Relaxed structures from a DFT study of CH2NC adsorbed on Al/Rh-terminated RhAl(110)

They can include metastable forms and reference structures, such as a clean host or a free molecule. Learned potentials proposed many of the starting structures, and made any amorphous part.

A slab (Al32C2H2NRh32), relaxed in rev-vdW-DF2 with the first 32 atoms held:
69
Lattice="10.3569 0 0 -3.4523 9.7646 0 0 0 25" pbc="T T F"
Rh 0.863 1.221 6
Al 3.452 1.221 6
Rh 6.042 1.221 6
Al 8.631 1.221 6
Al 0 3.662 6
Rh 2.589 3.662 6
Al 5.178 3.662 6
Rh 7.768 3.662 6
Rh -0.863 6.103 6
Al 1.726 6.103 6
Rh 4.315 6.103 6
Al 6.905 6.103 6
Al -1.726 8.544 6
Rh 0.863 8.544 6
Al 3.452 8.544 6
Rh 6.042 8.544 6
Al 0 0 8.114
Rh 2.589 0 8.114
Al 5.178 0 8.114
Rh 7.768 0 8.114
Rh -0.863 2.441 8.114
Al 1.726 2.441 8.114
Rh 4.315 2.441 8.114
Al 6.905 2.441 8.114
Al -1.726 4.882 8.114
Rh 0.863 4.882 8.114
Al 3.452 4.882 8.114
Rh 6.042 4.882 8.114
Rh -2.589 7.324 8.114
Al 0 7.324 8.114
Rh 2.589 7.324 8.114
Al 5.179 7.324 8.114
Rh 0.857 1.212 10.169
Rh 6.003 1.248 10.22
Al 8.62 1.215 10.245
Rh 2.595 3.658 10.198
Rh 7.77 3.66 10.193
Rh -0.833 6.082 10.197
Rh 4.322 6.112 10.169
Al 6.917 6.108 10.245
Al -1.727 8.531 10.245
Rh 0.865 8.543 10.193
Rh 6.043 8.543 10.178
Al 3.454 8.556 10.244
Al 3.451 1.212 10.256
Al -0.004 3.667 10.269
Al 5.187 3.666 10.257
Al 1.721 6.106 10.269
Rh 7.768 0 12.249
Rh 6.056 4.896 12.249
Rh -2.58 7.317 12.25
Rh -0.871 9.747 12.248
Al 1.679 2.398 12.287
Rh 9.483 2.416 12.254
Al 3.477 4.941 12.285
Rh 2.61 7.343 12.254
Rh 4.334 2.428 12.395
Al -1.714 4.889 12.445
Rh 0.865 4.881 12.383
Al -0.002 7.31 12.444
Al 6.923 2.429 12.46
Al 5.202 7.351 12.456
Al 6.887 9.733 12.455
Al 1.744 9.752 12.46
C 3.452 3.053 14.03
C 1.435 4.484 14.499
N 2.596 3.658 14.616
H 0.591 3.99 14.999
H 1.629 5.446 14.992

A slab (Al32C2H2NRh32), relaxed in rev-vdW-DF2 with the first 32 atoms held:
69
Lattice="10.3569 0 0 -3.4523 9.7646 0 0 0 25" pbc="T T F"
Rh 0.863 1.221 6
Al 3.452 1.221 6
Rh 6.042 1.221 6
Al 8.631 1.221 6
Al 0 3.662 6
Rh 2.589 3.662 6
Al 5.178 3.662 6
Rh 7.768 3.662 6
Rh -0.863 6.103 6
Al 1.726 6.103 6
Rh 4.315 6.103 6
Al 6.905 6.103 6
Al -1.726 8.544 6
Rh 0.863 8.544 6
Al 3.452 8.544 6
Rh 6.042 8.544 6
Al 0 0 8.114
Rh 2.589 0 8.114
Al 5.178 0 8.114
Rh 7.768 0 8.114
Rh -0.863 2.441 8.114
Al 1.726 2.441 8.114
Rh 4.315 2.441 8.114
Al 6.905 2.441 8.114
Al -1.726 4.882 8.114
Rh 0.863 4.882 8.114
Al 3.452 4.882 8.114
Rh 6.042 4.882 8.114
Rh -2.589 7.324 8.114
Al 0 7.324 8.114
Rh 2.589 7.324 8.114
Al 5.179 7.324 8.114
Rh 0.861 1.223 10.182
Al 3.454 1.218 10.24
Rh 6.046 1.22 10.184
Rh 2.564 3.677 10.191
Al 5.177 3.663 10.24
Rh 7.77 3.66 10.182
Rh -0.841 6.084 10.191
Rh 4.283 6.129 10.208
Al 6.902 6.104 10.24
Al -1.725 8.543 10.24
Rh 0.899 8.523 10.208
Rh 6.04 8.548 10.184
Al 3.466 8.563 10.241
Al 8.632 1.222 10.252
Al -0.01 3.647 10.264
Al 1.718 6.092 10.29
Rh 2.59 0.004 12.24
Rh 4.315 2.433 12.242
Rh 6.045 4.884 12.24
Rh 7.76 7.321 12.242
Rh 9.485 2.429 12.264
Rh 4.311 9.758 12.256
Al 5.167 0.02 12.435
Al 1.737 2.426 12.419
Al 6.9 2.447 12.439
Rh 0.825 4.829 12.4
Al 3.489 4.836 12.387
Al 8.613 4.888 12.419
Al -0.056 7.342 12.387
Rh 2.577 7.307 12.427
Al 5.201 7.319 12.435
Al -3.445 9.762 12.439
C 2.161 6.716 14.201
C 0.809 4.801 14.609
N 1.626 5.958 14.962
H 1.26 3.904 15.053
H -0.187 4.925 15.054

A slab (Al32C2H2NRh32), relaxed in rev-vdW-DF2 with the first 32 atoms held:
69
Lattice="10.3569 0 0 -3.4523 9.7646 0 0 0 25" pbc="T T F"
Rh 0.863 1.221 6
Al 3.452 1.221 6
Rh 6.042 1.221 6
Al 8.631 1.221 6
Al 0 3.662 6
Rh 2.589 3.662 6
Al 5.178 3.662 6
Rh 7.768 3.662 6
Rh -0.863 6.103 6
Al 1.726 6.103 6
Rh 4.315 6.103 6
Al 6.905 6.103 6
Al -1.726 8.544 6
Rh 0.863 8.544 6
Al 3.452 8.544 6
Rh 6.042 8.544 6
Al 0 0 8.114
Rh 2.589 0 8.114
Al 5.178 0 8.114
Rh 7.768 0 8.114
Rh -0.863 2.441 8.114
Al 1.726 2.441 8.114
Rh 4.315 2.441 8.114
Al 6.905 2.441 8.114
Al -1.726 4.882 8.114
Rh 0.863 4.882 8.114
Al 3.452 4.882 8.114
Rh 6.042 4.882 8.114
Rh -2.589 7.324 8.114
Al 0 7.324 8.114
Rh 2.589 7.324 8.114
Al 5.179 7.324 8.114
Rh 0.846 1.227 10.195
Al 3.46 1.215 10.245
Rh 6.05 1.216 10.187
Rh 7.779 3.648 10.195
Al 0 3.662 10.246
Rh 2.578 3.676 10.195
Al 5.178 3.662 10.242
Rh -0.846 6.097 10.195
Rh 4.307 6.108 10.187
Al 6.896 6.109 10.245
Al -1.726 8.544 10.242
Rh 0.871 8.538 10.187
Rh 6.034 8.55 10.187
Al 8.626 1.214 10.251
Al 1.731 6.109 10.251
Al 3.452 8.544 10.257
Rh 4.342 2.442 12.247
Rh 6.015 4.882 12.247
Rh -2.598 7.349 12.247
Rh -0.855 9.739 12.247
Rh 7.784 0.023 12.264
Rh 2.573 7.301 12.264
Al 5.177 0.001 12.423
Al 1.82 2.375 12.392
Rh -0.801 2.527 12.359
Rh 0.803 4.796 12.358
Al 8.537 4.949 12.39
Al 5.18 7.322 12.423
Al 0.01 0.028 12.463
Al 6.928 2.46 12.462
Al 3.429 4.864 12.463
Al -0.01 7.295 12.462
C -0.012 3.671 13.873
N -0.02 3.679 15.109
C -0.041 3.696 16.386
H -0.824 4.251 16.91
H 0.723 3.157 16.951

A slab (Al32C2H2NRh32), relaxed in rev-vdW-DF2 with the first 32 atoms held:
69
Lattice="10.3569 0 0 -3.4523 9.7646 0 0 0 25" pbc="T T F"
Rh 0.863 1.221 6
Al 3.452 1.221 6
Rh 6.042 1.221 6
Al 8.631 1.221 6
Al 0 3.662 6
Rh 2.589 3.662 6
Al 5.178 3.662 6
Rh 7.768 3.662 6
Rh -0.863 6.103 6
Al 1.726 6.103 6
Rh 4.315 6.103 6
Al 6.905 6.103 6
Al -1.726 8.544 6
Rh 0.863 8.544 6
Al 3.452 8.544 6
Rh 6.042 8.544 6
Al 0 0 8.114
Rh 2.589 0 8.114
Al 5.178 0 8.114
Rh 7.768 0 8.114
Rh -0.863 2.441 8.114
Al 1.726 2.441 8.114
Rh 4.315 2.441 8.114
Al 6.905 2.441 8.114
Al -1.726 4.882 8.114
Rh 0.863 4.882 8.114
Al 3.452 4.882 8.114
Rh 6.042 4.882 8.114
Rh -2.589 7.324 8.114
Al 0 7.324 8.114
Rh 2.589 7.324 8.114
Al 5.179 7.324 8.114
Rh 0.873 1.221 10.182
Al 3.46 1.227 10.242
Rh 6.038 1.222 10.182
Al 8.626 1.228 10.242
Al -0.002 3.641 10.216
Rh 2.616 3.65 10.175
Rh 7.756 3.674 10.185
Rh -0.875 6.093 10.184
Al 1.762 6.086 10.248
Rh 4.308 6.124 10.221
Al -1.736 8.548 10.246
Rh 0.852 8.531 10.208
Rh 6.052 8.531 10.205
Al 5.186 3.674 10.253
Al 6.915 6.122 10.285
Al 3.447 8.542 10.264
Rh 7.761 0.016 12.243
Rh 9.484 2.462 12.241
Rh 0.885 4.766 12.207
Rh 2.52 0.013 12.298
Rh 4.325 2.437 12.26
Rh 6.06 4.917 12.271
Al 0.119 7.092 12.255
Al 5.153 0.006 12.394
Al 10.29 0.075 12.422
Al 6.915 2.456 12.436
Al 3.456 4.878 12.425
Rh 2.616 7.342 12.351
Rh -2.496 7.465 12.39
Al 1.728 2.4 12.502
Al 8.623 4.89 12.463
Al 5.226 7.35 12.483
C -0.925 8.278 13.653
N 0.049 7.66 14.221
C 1.441 8.028 14.283
H 1.551 9.072 14.648
H 2.002 7.353 14.937
